Relaxed structures from a DFT study of the reaction Si-CH3 + NH3 → Si-NH2 + CH4 of one molecule with one Si-CH3 bond in organosilicate glass (SiCOH) with one methyl group to three Si (modelled as Si30C10O55H30)

They can include metastable forms, forms that only their symmetry keeps from distorting, and reference structures, such as a clean host or a free molecule. Many lattices were held, and may come from another functional. Learned potentials proposed many of the starting structures, and made any amorphous part.

A cell of the film after the reaction, with the volatile product taken out (9 C, 29 H, 1 N, 55 O and 30 Si atoms), relaxed in r2SCAN+rVV10:
124
Lattice="11.9381 -0.1924 -0.2767 -0.1928 12.2302 -0.2485 -0.2786 -0.251 11.684" pbc="T T T"
Si 3.678 7.566 -0.08
C 9.257 9.625 -0.144
O 5.964 2.98 0.073
O 3.494 3.981 0.115
O 3.076 9.054 0.135
O 1.466 11.067 0.052
O 0.914 4.427 0.211
O 2.554 6.454 0.227
Si 7.552 10.128 0.297
Si 4.407 2.67 0.39
H 0.029 1.394 0.505
Si 2.353 4.933 0.774
O 10.47 4.971 0.779
H 9.88 9.645 0.753
O 7.875 4.582 0.91
O 4.938 7.285 0.874
O 7.539 11.556 1.101
H 1.573 1.92 1.173
O 6.907 9.022 1.299
C 0.699 1.293 1.362
Si 1.015 11.791 1.425
H 9.616 2.089 1.785
Si 9.257 4.534 1.766
O 4.301 2.359 2.001
H -0.023 7.719 2.02
Si 5.913 7.943 1.958
O -0.193 10.893 2.055
H 0.194 1.697 2.245
H 1.61 8.297 2.406
C 9.585 2.894 2.528
Si 6.812 12.022 2.457
O 6.641 1.356 2.635
C 2.396 4.881 2.613
O 6.77 6.759 2.609
O 2.215 11.783 2.55
O 5.425 11.203 2.699
C 0.589 8.2 2.793
H 2.232 3.862 2.98
H 3.367 5.222 2.991
H 1.622 5.528 3.036
O 9.116 5.648 2.953
H 10.546 2.912 3.052
O 5.005 8.631 3.111
Si 5.396 2.234 3.173
H 8.811 2.639 3.257
Si -0.096 9.831 3.288
O 10.323 9.495 3.546
O 6 3.675 3.607
Si 7.914 6.443 3.688
H 0.628 7.542 3.669
O 7.771 11.763 3.743
Si 4.999 10.084 3.801
Si 2.242 11.333 4.115
O 8.47 7.8 4.338
O 3.532 10.388 4.373
O 0.875 10.522 4.425
O 4.743 1.578 4.501
Si 9.541 8.902 4.817
O 7.245 5.585 4.888
O 6.112 10.129 4.991
Si 6.39 4.239 5.075
H 10.347 5.163 5.204
Si 7.469 11.021 5.151
O 2.566 0.389 5.352
O 8.73 10.103 5.533
Si 3.869 1.223 5.817
O 7.331 3.133 5.846
O 10.605 8.269 5.835
O 5.014 4.537 5.887
C 10.278 5.436 6.262
H 9.22 5.531 6.525
O 0.837 7.021 6.542
O 7.415 -0.137 6.579
O 3.425 2.566 6.604
Si 11.176 6.99 6.638
O 4.775 0.304 6.798
H 10.691 4.609 6.851
O 2.554 5.024 6.91
Si 3.87 4.082 6.953
H 7.602 8.956 7.345
Si 7.537 3.006 7.457
Si 2.009 6.437 7.496
Si 6.204 0.323 7.559
O 3.273 7.46 7.566
O 6.523 1.85 8.001
O 9.019 2.69 8.025
O 7.12 4.462 8.022
O 11.062 7.355 8.225
H 8.672 9.954 8.337
O 4.525 4.221 8.441
O 5.698 6.601 8.383
C 7.8 9.297 8.364
H 2.329 9.66 8.547
O 5.005 9.14 8.578
O 5.964 11.571 8.584
Si 4.47 7.633 8.651
Si 5.869 5.06 8.845
H 8.065 8.407 8.945
O 1.351 6.3 8.987
Si 6.273 10.04 9.066
N 2.253 10.215 9.389
H 2.901 10.992 9.363
H 8.899 0.086 9.476
H 10.642 0.395 9.52
Si 9.302 2.47 9.639
Si 0.119 7.115 9.708
C 9.678 0.698 9.943
H 3.843 1.248 9.986
O 10.496 3.454 10.123
O 3.886 7.202 10.08
O 7.943 2.883 10.435
O 6.206 4.913 10.416
O 11.266 5.964 10.449
O 0.597 8.441 10.489
O 6.299 10.046 10.689
Si 1.711 9.574 10.85
H 9.445 10.037 10.805
H 9.676 0.471 11.014
C 3.628 0.995 11.031
H 2.569 0.741 11.108
H 8.995 8.356 11.137
Si 11.127 4.523 11.162
H 4.224 0.112 11.295
Si 6.864 3.715 11.305

A cell of the film after the reaction, with the volatile product taken out (9 C, 29 H, 1 N, 55 O and 30 Si atoms), relaxed in r2SCAN+rVV10:
124
Lattice="11.9381 -0.1924 -0.2767 -0.1928 12.2302 -0.2485 -0.2786 -0.251 11.684" pbc="T T T"
C 9.271 9.658 -0.153
Si 3.697 7.562 -0.104
O 5.953 2.989 0.047
O 1.445 11.045 0.042
O 3.485 3.985 0.105
O 3.095 9.056 0.087
O 0.909 4.449 0.195
O 2.567 6.465 0.234
Si 7.568 10.165 0.291
H 0.087 1.398 0.38
Si 4.399 2.673 0.375
O 10.451 4.962 0.749
H 9.894 9.666 0.744
Si 2.349 4.94 0.766
O 7.854 4.585 0.913
O 4.958 7.311 0.856
O 7.557 11.593 1.095
H 1.57 1.941 1.162
C 0.69 1.306 1.286
O 6.919 9.058 1.289
Si 1.001 11.811 1.395
H 9.565 2.091 1.8
Si 9.245 4.541 1.754
Si 5.923 7.978 1.943
O 4.303 2.368 1.988
H -0.069 7.759 2.014
O -0.211 10.936 2.049
H 0.115 1.707 2.126
H 1.575 8.319 2.375
C 9.582 2.909 2.529
O 2.198 11.824 2.526
O 6.655 1.395 2.631
C 2.38 4.87 2.606
O 6.777 6.798 2.604
Si 7.017 -0.169 2.697
O 5.434 11.243 2.68
C 0.559 8.234 2.777
O 9.114 5.665 2.934
H 10.567 2.921 3.008
H 2.182 3.853 2.96
H 3.358 5.176 2.994
H 1.624 5.537 3.032
O 5.005 8.672 3.085
Si 5.396 2.261 3.163
H 8.839 2.679 3.299
Si -0.108 9.871 3.278
O 10.314 9.544 3.545
O 5.979 3.71 3.598
Si 7.92 6.465 3.679
H 0.604 7.576 3.653
O 7.777 11.793 3.736
Si 4.999 10.123 3.777
Si 2.237 11.374 4.09
O 8.494 7.812 4.336
O 3.53 10.432 4.341
O 0.875 10.557 4.409
O 4.748 1.599 4.49
Si 9.542 8.934 4.813
O 7.243 5.609 4.874
O 6.105 10.163 4.973
Si 6.372 4.273 5.066
Si 7.463 11.051 5.141
H 10.346 5.206 5.21
O 2.562 0.425 5.334
O 8.717 10.124 5.53
Si 3.869 1.253 5.805
O 7.305 3.161 5.838
O 10.62 8.319 5.827
O 4.995 4.583 5.874
C 10.275 5.487 6.266
H 9.217 5.589 6.526
O 0.843 7.058 6.542
O 7.407 -0.107 6.568
O 3.432 2.597 6.594
Si 11.183 7.037 6.633
O 4.765 0.326 6.788
Si 3.857 4.119 6.947
H 10.683 4.661 6.861
O 2.52 5.032 6.924
H 7.595 8.961 7.339
Si 7.523 3.03 7.448
Si 6.195 0.348 7.549
Si 2.014 6.47 7.498
O 3.315 7.438 7.528
O 6.509 1.874 7.994
O 9.005 2.7 8.011
O 7.121 4.488 8.017
O 11.068 7.419 8.218
H 8.672 9.97 8.313
O 4.524 4.269 8.428
O 5.728 6.644 8.38
C 7.801 9.312 8.353
H 1.611 10.034 8.543
Si 4.471 7.653 8.64
O 5.001 9.165 8.602
O 5.962 11.588 8.568
Si 5.874 5.1 8.837
H 8.069 8.428 8.94
O 1.355 6.37 8.995
Si 6.281 10.062 9.061
H 3.069 10.532 9.182
N 2.245 9.965 9.33
H 8.799 0.091 9.489
H 10.552 0.352 9.474
Si 9.282 2.464 9.625
Si 0.091 7.136 9.713
C 9.611 0.682 9.926
H 3.819 1.245 9.973
O 10.507 3.404 10.117
O 3.904 7.168 10.061
O 7.94 2.912 10.426
O 6.203 4.936 10.409
O 11.223 5.929 10.384
O 0.489 8.438 10.585
O 6.319 10.089 10.683
H 9.462 10.075 10.803
Si 1.67 9.53 10.855
H 9.638 0.462 10.998
C 3.619 0.994 11.022
H 2.565 0.724 11.106
Si 11.113 4.507 11.137
H 9.005 8.393 11.117
H 4.224 0.114 11.275
Si 6.851 3.732 11.294

A cell of the film after the gas was taken out (10 C, 30 H, 55 O and 30 Si atoms), relaxed in r2SCAN+rVV10:
125
Lattice="11.9381 -0.1924 -0.2767 -0.1928 12.2302 -0.2485 -0.2786 -0.251 11.684" pbc="T T T"
C 9.113 9.635 -0.296
O 5.792 3.006 -0.057
O 2.991 9.091 -0.145
O 1.267 11.041 -0.082
O 3.337 4.038 -0.008
O 0.755 4.473 0.051
O 2.395 6.51 0.112
H 0.059 1.468 0.217
Si 7.412 10.131 0.168
Si 4.232 2.713 0.264
Si 2.184 4.981 0.64
O 10.307 4.998 0.621
H 9.749 9.657 0.591
O 4.812 7.32 0.683
O 7.71 4.612 0.76
O 7.4 11.558 0.972
C 0.576 1.333 1.17
H 1.471 1.958 1.155
O 6.788 9.021 1.18
Si 0.84 11.821 1.268
H 11.691 7.611 1.52
H 9.445 2.112 1.598
Si 9.095 4.555 1.609
O 11.542 10.788 1.646
Si 5.762 7.95 1.805
O 4.127 2.401 1.875
H -0.07 1.711 1.968
H 1.396 8.357 2.171
Si 6.648 12.031 2.314
C 9.419 2.907 2.353
O 2.04 11.798 2.393
O 6.466 1.361 2.47
C 2.197 4.919 2.479
O 6.587 6.754 2.479
O 5.261 11.206 2.54
C 0.38 8.261 2.571
H 2.031 3.898 2.839
O 8.953 5.66 2.803
Si 11.649 9.688 2.846
H 10.381 2.912 2.878
H 3.159 5.262 2.876
H 1.413 5.56 2.893
O 4.828 8.639 2.938
Si 5.234 2.244 3.033
H 8.642 2.646 3.077
H 0.427 7.58 3.429
O 10.136 9.53 3.391
O 5.855 3.674 3.474
Si 7.747 6.444 3.546
Si 4.827 10.087 3.638
O 7.588 11.786 3.616
Si 2.07 11.343 3.957
O 8.304 7.806 4.187
O 3.359 10.394 4.207
O 0.701 10.535 4.266
O 4.59 1.573 4.359
Si 9.369 8.914 4.661
O 7.1 5.58 4.752
O 5.935 10.125 4.832
Si 6.238 4.237 4.942
Si 7.287 11.021 5.011
H 10.169 5.165 5.099
O 2.401 0.396 5.197
O 8.551 10.102 5.389
Si 3.707 1.222 5.671
O 7.168 3.122 5.713
O 4.855 4.542 5.743
O 10.452 8.284 5.66
C 10.113 5.463 6.151
H 9.059 5.57 6.423
O 0.683 7.028 6.381
O 7.232 -0.157 6.455
O 3.267 2.568 6.455
Si 11.025 7.019 6.483
O 4.599 0.299 6.659
Si 3.706 4.085 6.805
H 10.528 4.646 6.753
O 2.378 5.011 6.766
H 7.401 8.948 7.206
Si 7.372 2.985 7.324
Si 1.852 6.44 7.338
Si 6.022 0.31 7.431
O 3.144 7.427 7.385
O 6.351 1.836 7.869
O 8.852 2.659 7.897
O 6.969 4.445 7.886
O 10.922 7.421 8.063
O 5.573 6.6 8.209
C 7.609 9.293 8.222
H 8.474 9.96 8.18
O 4.365 4.232 8.29
H 2.179 9.595 8.267
Si 4.322 7.6 8.486
O 4.816 9.122 8.492
O 5.774 11.559 8.457
Si 5.717 5.061 8.692
H 1.173 10.963 8.739
O 1.191 6.334 8.832
H 7.893 8.407 8.8
Si 6.091 10.031 8.947
C 2.01 10.33 9.058
H 2.898 10.962 9.121
H 8.679 0.078 9.431
H 10.427 0.365 9.381
Si 9.128 2.458 9.515
Si -0.05 7.137 9.553
C 9.49 0.688 9.845
H 3.676 1.254 9.87
O 3.731 7.104 9.895
O 10.333 3.432 9.992
O 11.072 5.956 10.246
O 7.771 2.89 10.302
O 6.042 4.925 10.265
O 0.405 8.434 10.397
O 6.147 10.046 10.569
H 9.287 10.05 10.647
Si 1.535 9.587 10.671
H 9.541 0.483 10.92
C 3.434 1.039 10.917
H 2.367 0.816 10.976
Si 10.958 4.535 11.001
H 8.85 8.366 10.983
H 3.993 0.142 11.21
Si 6.694 3.733 11.164
Si 3.266 7.321 11.415

A cell of the film with the gas or its products, at a minimum along the reaction's path (10 C, 33 H, 1 N, 55 O and 30 Si atoms), relaxed in r2SCAN+rVV10:
129
Lattice="12.0529 -0.1665 0.149 -0.1665 11.8521 0.194 0.1479 0.1981 12.4905" pbc="T T T"
O 10.132 0.124 0.265
H 2.731 3.999 0.505
O 3.792 9.113 0.596
N 7.5 9.826 0.648
Si 2.583 1.578 0.717
H 6.541 10.166 0.718
O 4.181 1.288 0.757
Si 8.681 5.373 0.892
H 8.097 10.589 0.971
H 1.117 3.518 1.067
O 5.737 7.417 1.145
C 2.189 3.314 1.166
O 6.624 2.102 1.279
H 7.61 9.056 1.311
H 10.166 7.287 1.354
O 9.272 2.211 1.582
O 1.824 0.52 1.724
Si 10.008 0.791 1.73
H 2.892 6.26 1.668
Si 5.381 1.218 1.803
Si 4.426 8.172 1.762
O 7.867 4.366 1.885
C 9.557 6.594 1.938
Si 7.85 2.782 2.095
H 2.489 3.532 2.197
O 5.702 11.531 2.208
C 3.222 6.964 2.438
O 11.417 1.029 2.486
H 10.218 6.046 2.617
H 8.86 7.166 2.562
O 8.874 11.629 2.725
H 2.34 7.476 2.833
Si 0.687 0.402 2.871
O 4.935 9.13 2.988
O 4.865 1.758 3.249
H 11.72 7.625 3.234
H 3.676 6.388 3.251
O 0.055 10.72 3.321
Si 5.6 10.504 3.473
O 7.683 2.412 3.644
O 7.103 10.203 4.014
O 1.231 1.041 4.247
Si 8.514 10.985 4.168
C 11.684 7.883 4.294
O 9.681 9.94 4.515
H 0.613 7.839 4.58
Si 11.293 9.652 4.567
O 4.734 11.264 4.624
Si 4.858 1.03 4.707
H 10.949 7.236 4.784
O 8.548 0.347 5.049
Si 7.714 1.75 5.105
H 5.499 7.531 5.364
O 3.55 1.508 5.479
O 6.18 1.457 5.543
Si 1.938 1.384 5.675
H 1.414 3.789 5.677
H 6.015 5.896 5.816
O 11.767 10.113 6.041
O 8.421 2.821 6.055
C 5.456 6.775 6.155
C 1.246 2.941 6.349
H 4.409 6.485 6.29
H 0.167 2.842 6.514
O 1.75 0.176 6.728
H 12.006 6.586 7.154
H 1.71 3.167 7.315
Si 8.923 3.242 7.523
O 9.712 4.649 7.464
O 7.712 7.87 7.457
Si 11.223 10.072 7.559
Si 6.164 7.423 7.724
O 10.243 8.8 7.691
H 0.694 5.414 7.904
O 10.416 11.431 7.888
C 0.009 6.263 7.982
O 9.918 2.071 8.06
O 3.169 10.209 8.075
O 5.289 8.693 8.239
Si 1.835 11.111 8.212
O 8.044 0.215 8.317
O 0.5 10.17 8.362
Si 9.617 0.544 8.53
O 7.633 3.369 8.481
H 3.561 4.573 8.534
Si 8.937 8.203 8.476
Si 10.396 5.538 8.668
H 0.428 6.985 8.689
O 6.134 6.274 8.887
Si 4.501 9.885 8.961
O 5.42 11.217 9.047
O 9.443 6.783 9.095
H 3.046 6.137 9.19
O 2.196 0.212 9.319
C 3.545 5.193 9.437
O 8.442 9.278 9.535
Si 6.745 11.888 9.687
Si 7.144 3.029 9.989
O 10.5 4.555 9.953
Si 5.267 5.484 10.013
O 9.897 0.455 10.119
O 6.56 1.524 10.051
H 2.941 4.672 10.186
O 5.986 4.07 10.374
O 4.033 9.438 10.445
H 1.321 7.948 10.711
Si 1.779 0.2 10.879
O 7.312 11.023 10.916
O 0.18 0.288 10.954
O 8.431 3.175 10.976
H 10.541 9.728 11.056
Si 9.933 3.746 11.219
Si 8.062 9.565 11.176
Si 10.847 0.876 11.339
O 6.899 8.395 11.291
O 5.256 6.352 11.402
O 10.948 2.492 11.456
H 2.497 6.957 11.597
C 1.93 7.893 11.62
H 9.995 8.144 11.557
O 2.337 1.495 11.658
C 9.833 9.22 11.719
Si 3.042 9.356 11.726
O 2.133 10.704 11.782
Si 6.438 7.149 12.172
O 7.732 6.207 12.383
O 9.913 4.741 12.493
H 1.244 7.863 12.473
H 10.107 9.463 12.748

A cell of the film with the gas or its products, at a minimum along the reaction's path (10 C, 33 H, 1 N, 55 O and 30 Si atoms), relaxed in r2SCAN+rVV10:
129
Lattice="12.0529 -0.1665 0.149 -0.1665 11.8521 0.194 0.1479 0.1981 12.4905" pbc="T T T"
O 10.154 0.058 0.265
N 7.979 9.595 0.393
H 11.829 8.655 0.501
H 8.766 10.222 0.531
O 3.741 9.252 0.577
H 2.823 3.93 0.678
O 4.052 1.075 0.751
Si 2.487 1.517 0.818
Si 8.498 5.384 0.823
H 7.258 9.868 1.056
O 6.485 1.986 1.221
O 5.457 7.325 1.185
C 2.266 3.263 1.344
H 1.209 3.55 1.31
O 9.13 2.114 1.52
H 9.796 7.362 1.507
H 2.556 6.437 1.597
Si 9.905 0.717 1.724
O 7.668 4.28 1.69
O 1.698 0.489 1.83
Si 5.28 1.072 1.775
Si 4.226 8.231 1.757
Si 7.706 2.716 1.999
C 9.3 6.527 2.001
O 5.676 11.42 2.219
H 2.634 3.417 2.364
C 2.857 7.164 2.357
O 11.277 0.996 2.535
H 10.031 5.976 2.6
H 1.983 7.768 2.619
H 8.544 6.938 2.679
O 8.799 11.518 2.7
Si 0.552 0.418 2.97
O 4.8 9.081 3.031
O 4.75 1.645 3.208
H 3.169 6.61 3.248
H 11.476 7.681 3.223
Si 5.538 10.423 3.5
O -0.027 10.743 3.518
O 7.564 2.446 3.575
O 7.037 10.101 4.039
Si 8.42 10.94 4.165
O 1.067 1.153 4.31
C 11.526 7.869 4.298
H 0.474 7.766 4.499
Si 4.775 0.978 4.695
Si 11.191 9.624 4.7
O 9.594 9.964 4.651
O 4.707 11.211 4.661
H 10.803 7.21 4.79
O 8.408 0.357 4.973
Si 7.61 1.774 5.033
O 3.457 1.42 5.473
O 6.081 1.505 5.504
H 6.088 7.827 5.495
H 1.575 3.93 5.596
Si 1.848 1.483 5.698
O 8.368 2.818 5.984
H 6.647 6.22 5.985
H 4.921 6.613 6.048
C 5.927 7.014 6.209
O 11.66 9.932 6.219
C 1.325 3.133 6.304
H 0.242 3.145 6.464
O 1.527 0.357 6.815
H 11.849 6.742 7.185
H 1.808 3.354 7.261
O 9.617 4.671 7.426
Si 8.82 3.265 7.461
Si 11.155 10.114 7.737
H 0.596 5.507 7.772
Si 6.134 7.599 7.937
O 10.361 11.508 7.9
O 3.001 10.326 7.984
O 9.792 2.116 8.081
C 11.948 6.16 8.106
O 7.589 8.318 8.107
O 10.19 8.892 8.131
O 7.984 0.178 8.228
O 4.999 8.701 8.304
Si 1.726 11.273 8.261
O 7.495 3.409 8.372
H 3.54 4.524 8.431
Si 9.522 0.583 8.534
O 0.427 10.321 8.528
Si 10.323 5.51 8.654
H 0.323 6.983 8.721
O 5.301 11.351 8.658
Si 4.342 10.056 8.859
H 2.955 6.089 9.023
O 6.024 6.344 8.972
Si 8.961 8.241 8.954
O 9.336 6.688 9.185
Si 6.739 0.066 9.277
C 3.447 5.158 9.321
O 2.221 0.328 9.377
O 6.469 1.527 9.917
Si 7.033 3.041 9.883
O 10.483 4.477 9.891
H 2.8 4.638 10.036
Si 5.127 5.458 10.001
O 9.701 0.46 10.144
O 5.856 4.039 10.298
O 8.787 9.058 10.338
H 1.613 7.997 10.423
O 3.995 9.911 10.428
O 6.914 10.895 10.655
O 12.115 0.187 10.921
Si 1.661 0.271 10.898
O 8.317 3.199 10.863
Si 9.817 3.751 11.164
H 2.967 7.159 11.212
Si 10.731 0.874 11.317
C 2.206 7.931 11.341
O 6.414 8.439 11.32
H 11.628 9.23 11.29
Si 7.575 9.572 11.3
O 5.068 6.223 11.444
O 10.787 2.484 11.481
Si 3.033 9.536 11.68
O 2.118 1.542 11.777
O 1.96 10.759 11.819
H 11.266 7.602 11.927
H 1.539 7.619 12.146
Si 6.179 7.116 12.217
C 11.291 8.669 12.162
O 7.571 6.313 12.342
O 9.745 4.802 12.389
H 10.29 8.988 12.436

A cell of the film after the reaction, with the volatile product taken out (9 C, 29 H, 1 N, 55 O and 30 Si atoms), relaxed in r2SCAN+rVV10:
124
Lattice="12.0529 -0.1665 0.149 -0.1665 11.8521 0.194 0.1479 0.1981 12.4905" pbc="T T T"
O 10.246 0.053 0.29
N 8.224 9.466 0.413
H 9.188 9.78 0.467
H 2.776 3.966 0.617
O 3.656 9.137 0.561
O 4.027 1.135 0.75
Si 2.454 1.554 0.796
Si 8.549 5.389 0.796
H 7.693 10.001 1.095
O 6.45 2.09 1.22
H 1.156 3.589 1.235
O 5.496 7.335 1.188
H 10.04 7.278 1.202
C 2.213 3.308 1.288
O 9.1 2.095 1.465
Si 9.908 0.725 1.721
H 2.592 6.367 1.668
O 1.661 0.539 1.817
Si 5.262 1.142 1.765
O 7.764 4.324 1.753
C 9.471 6.584 1.827
Si 4.231 8.193 1.759
Si 7.717 2.745 1.995
O 5.675 11.491 2.191
H 2.568 3.484 2.309
C 2.938 7.075 2.428
H 10.167 6.033 2.468
H 8.803 7.175 2.461
O 11.245 1.048 2.579
O 8.797 11.522 2.688
H 2.075 7.649 2.777
Si 0.529 0.455 2.972
O 4.78 9.127 2.98
O 4.73 1.697 3.205
H 11.533 7.71 3.22
H 3.329 6.498 3.272
Si 5.522 10.463 3.449
O -0.056 10.775 3.496
O 7.581 2.423 3.562
O 7.014 10.121 3.998
Si 8.406 10.939 4.147
O 1.069 1.159 4.317
C 11.545 7.896 4.296
H 0.484 7.802 4.529
O 9.571 9.945 4.623
O 4.682 11.238 4.614
Si 4.759 0.999 4.676
Si 11.177 9.647 4.684
H 10.813 7.229 4.762
O 8.401 0.34 4.974
Si 7.604 1.759 5.023
O 3.455 1.44 5.477
O 6.073 1.499 5.487
H 6.182 7.806 5.496
H 1.548 3.926 5.633
Si 1.846 1.483 5.708
O 8.346 2.8 5.985
H 6.765 6.207 5.993
H 5.029 6.562 6.012
C 6.022 6.984 6.202
O 11.636 9.986 6.199
C 1.307 3.119 6.332
H 0.223 3.119 6.493
O 1.543 0.344 6.815
H 11.794 6.67 7.092
H 1.787 3.335 7.292
O 9.552 4.631 7.448
Si 8.758 3.223 7.478
H 0.563 5.446 7.674
Si 11.152 10.107 7.73
Si 6.169 7.569 7.936
O 10.32 11.472 7.945
C 11.925 6.104 8.018
O 3.025 10.307 7.965
O 9.717 2.067 8.104
O 7.606 8.313 8.148
O 10.217 8.85 8.093
Si 1.745 11.247 8.25
O 7.931 0.103 8.324
O 5.008 8.655 8.264
O 7.417 3.344 8.369
H 3.493 4.64 8.42
O 0.438 10.304 8.504
Si 9.472 0.537 8.581
Si 10.316 5.473 8.634
H 0.333 6.939 8.603
Si 4.298 9.941 8.907
O 5.264 11.242 8.914
O 6.044 6.314 8.969
Si 9 8.221 8.953
H 2.943 6.162 9.138
O 9.361 6.667 9.189
O 2.252 0.286 9.374
C 3.434 5.208 9.354
Si 6.565 11.865 9.628
Si 7 3.02 9.906
O 10.513 4.447 9.869
O 6.448 1.502 10.005
H 2.803 4.643 10.049
Si 5.128 5.469 10.016
O 9.683 0.438 10.186
O 5.837 4.038 10.329
O 8.883 9.053 10.337
O 3.81 9.593 10.405
H 1.161 8.046 10.664
O 8.321 3.198 10.833
O 7.007 10.912 10.843
O 12.119 0.172 10.866
Si 1.663 0.264 10.883
Si 9.828 3.726 11.136
Si 10.75 0.856 11.32
O 6.509 8.445 11.335
O 5.069 6.274 11.438
Si 7.705 9.545 11.354
O 10.799 2.466 11.465
H 2.357 7.033 11.501
C 1.778 7.96 11.566
Si 2.873 9.432 11.719
O 2.101 1.548 11.753
O 1.95 10.771 11.841
Si 6.21 7.125 12.218
O 7.571 6.269 12.339
O 9.761 4.773 12.358
H 1.1 7.882 12.423

A cell of the film after the gas was taken out (10 C, 30 H, 55 O and 30 Si atoms), relaxed in r2SCAN+rVV10:
125
Lattice="12.0529 -0.1665 0.149 -0.1665 11.8521 0.194 0.1479 0.1981 12.4905" pbc="T T T"
O 10.364 0.043 0.231
H 2.893 3.939 0.532
O 3.776 9.101 0.512
C 8.325 9.437 0.504
H 9.401 9.614 0.539
O 4.188 1.14 0.67
Si 2.608 1.524 0.728
Si 8.708 5.349 0.749
H 7.835 10.286 0.985
H 1.275 3.542 1.145
O 5.645 7.323 1.109
H 8.1 8.548 1.096
O 6.613 2.073 1.156
C 2.336 3.278 1.206
H 10.232 7.225 1.182
O 9.272 2.107 1.407
H 2.776 6.312 1.641
Si 10.074 0.731 1.663
Si 5.415 1.134 1.696
O 7.909 4.305 1.713
Si 4.38 8.169 1.702
O 1.85 0.504 1.773
C 9.691 6.492 1.787
Si 7.875 2.721 1.942
O 5.816 11.481 2.119
H 2.684 3.466 2.227
H 10.426 5.896 2.338
C 3.116 7.031 2.393
O 11.438 1.053 2.478
H 9.08 7.029 2.519
H 2.246 7.59 2.749
O 8.971 11.572 2.682
Si 0.693 0.435 2.904
O 4.941 9.109 2.912
O 4.878 1.688 3.135
H 11.702 7.691 3.15
H 3.529 6.468 3.236
Si 5.677 10.452 3.374
O 0.079 10.762 3.422
O 7.739 2.373 3.502
O 7.168 10.116 3.927
Si 8.557 10.931 4.104
C 11.705 7.88 4.225
O 1.207 1.132 4.263
H 0.644 7.798 4.466
O 4.83 11.223 4.538
Si 4.902 0.983 4.604
Si 11.322 9.63 4.612
O 9.714 9.916 4.559
H 10.979 7.206 4.69
O 8.537 0.306 4.963
Si 7.745 1.728 4.972
O 3.595 1.42 5.403
O 6.209 1.483 5.424
H 6.238 7.718 5.433
H 1.686 3.891 5.611
Si 1.99 1.447 5.652
O 8.482 2.786 5.92
H 6.836 6.124 5.928
H 5.102 6.479 5.996
O 11.782 9.967 6.127
C 6.099 6.903 6.151
C 1.442 3.073 6.296
H 0.357 3.068 6.449
O 1.704 0.296 6.751
H 11.944 6.615 7.011
H 1.914 3.275 7.263
Si 8.896 3.19 7.416
O 9.696 4.594 7.387
H 0.718 5.411 7.625
Si 11.29 10.07 7.657
C 0.021 6.234 7.801
Si 6.294 7.504 7.876
O 3.169 10.254 7.913
O 10.463 11.435 7.886
O 9.846 2.024 8.036
O 7.741 8.236 8.046
O 10.347 8.812 7.997
O 5.146 8.597 8.219
Si 1.888 11.196 8.188
O 8.069 0.044 8.268
O 7.554 3.308 8.306
H 3.614 4.608 8.365
O 0.575 10.255 8.432
Si 9.608 0.495 8.518
H 0.471 6.921 8.524
Si 10.465 5.438 8.568
O 6.181 6.256 8.922
Si 9.132 8.179 8.86
Si 4.434 9.881 8.864
O 5.406 11.177 8.887
H 3.079 6.124 9.106
O 9.511 6.632 9.121
O 2.385 0.232 9.317
C 3.565 5.164 9.308
Si 6.712 11.811 9.581
Si 7.142 2.972 9.842
O 10.66 4.415 9.805
O 6.597 1.453 9.944
H 2.935 4.595 9.999
Si 5.263 5.407 9.963
O 9.818 0.406 10.123
O 9.002 9.017 10.236
O 5.968 3.974 10.268
O 3.93 9.525 10.355
H 1.277 7.974 10.641
O 0.197 0.298 10.662
Si 1.792 0.212 10.824
O 8.465 3.161 10.764
O 7.166 10.876 10.808
Si 9.972 3.689 11.066
O 6.644 8.367 11.216
Si 10.883 0.823 11.26
Si 7.835 9.483 11.287
O 10.946 2.434 11.391
O 5.217 6.192 11.397
H 2.485 6.974 11.475
C 1.903 7.899 11.537
O 2.244 1.491 11.694
Si 2.992 9.377 11.67
O 2.065 10.713 11.78
Si 6.347 7.078 12.145
O 9.897 4.735 12.289
O 7.738 6.274 12.316
H 1.234 7.827 12.402
